Relaxed structures from a DFT study of a free-standing 0.82 nm diameter [110] nanowire of MoSi2 (I4/mmm); 18 atoms per repeat

They can include metastable forms, forms that only their symmetry keeps from distorting, and reference structures, such as a clean host or a free molecule. Many lattices were held, and may come from another functional.

A wire (6 Mo and 12 Si atoms), relaxed in PBEsol:
18
Lattice="4.5302 0 0 0 18.9 0 0 -9.45 16.3679" pbc="T F F"
Si 2.265 4.725 5.029
Si 0 2.11 5.332
Si 0 7.34 5.332
Mo 2.265 2.616 6.219
Mo 2.265 6.835 6.219
Mo 0 4.725 6.28
Si 0 2.459 7.62
Si 2.265 4.725 7.562
Si 0 6.991 7.62
Si 2.265 2.459 8.748
Si 2.265 6.991 8.748
Si 0 4.725 8.806
Mo 0 2.616 10.149
Mo 2.265 4.725 10.088
Mo 0 6.834 10.149
Si 2.265 2.11 11.036
Si 2.265 7.34 11.036
Si 0 4.725 11.339

A wire (6 Mo and 12 Si atoms), relaxed in r2SCAN:
18
Lattice="4.5302 0 0 0 18.9 0 0 -9.45 16.3679" pbc="T F F"
Si 2.265 4.725 5.038
Si 0 2.054 5.35
Si 0 7.397 5.351
Mo 2.265 2.602 6.221
Mo 2.265 6.848 6.221
Mo 0 4.725 6.279
Si 0 2.459 7.623
Si 2.265 4.725 7.564
Si 0 6.991 7.623
Si 2.265 2.459 8.745
Si 2.265 6.991 8.745
Si 0 4.725 8.804
Mo 0 2.602 10.147
Mo 2.265 4.725 10.089
Mo 0 6.848 10.147
Si 2.265 2.053 11.017
Si 2.265 7.396 11.018
Si 0 4.725 11.33

A wire (6 Mo and 12 Si atoms, net moment 0.9 μB), relaxed in r2SCAN:
18
Lattice="4.5302 0 0 0 18.9 0 0 -9.45 16.3679" pbc="T F F"
Si 2.265 4.725 5.037
Si 0 2.055 5.349
Si 0 7.396 5.349
Mo 2.265 2.603 6.219
Mo 2.265 6.848 6.219
Mo 0 4.725 6.279
Si 0 2.462 7.622
Si 2.265 4.725 7.561
Si 0 6.988 7.623
Si 2.265 2.462 8.745
Si 2.265 6.988 8.745
Si 0 4.725 8.807
Mo 0 2.602 10.149
Mo 2.265 4.725 10.089
Mo 0 6.847 10.149
Si 2.265 2.055 11.019
Si 2.265 7.395 11.019
Si 0 4.725 11.331
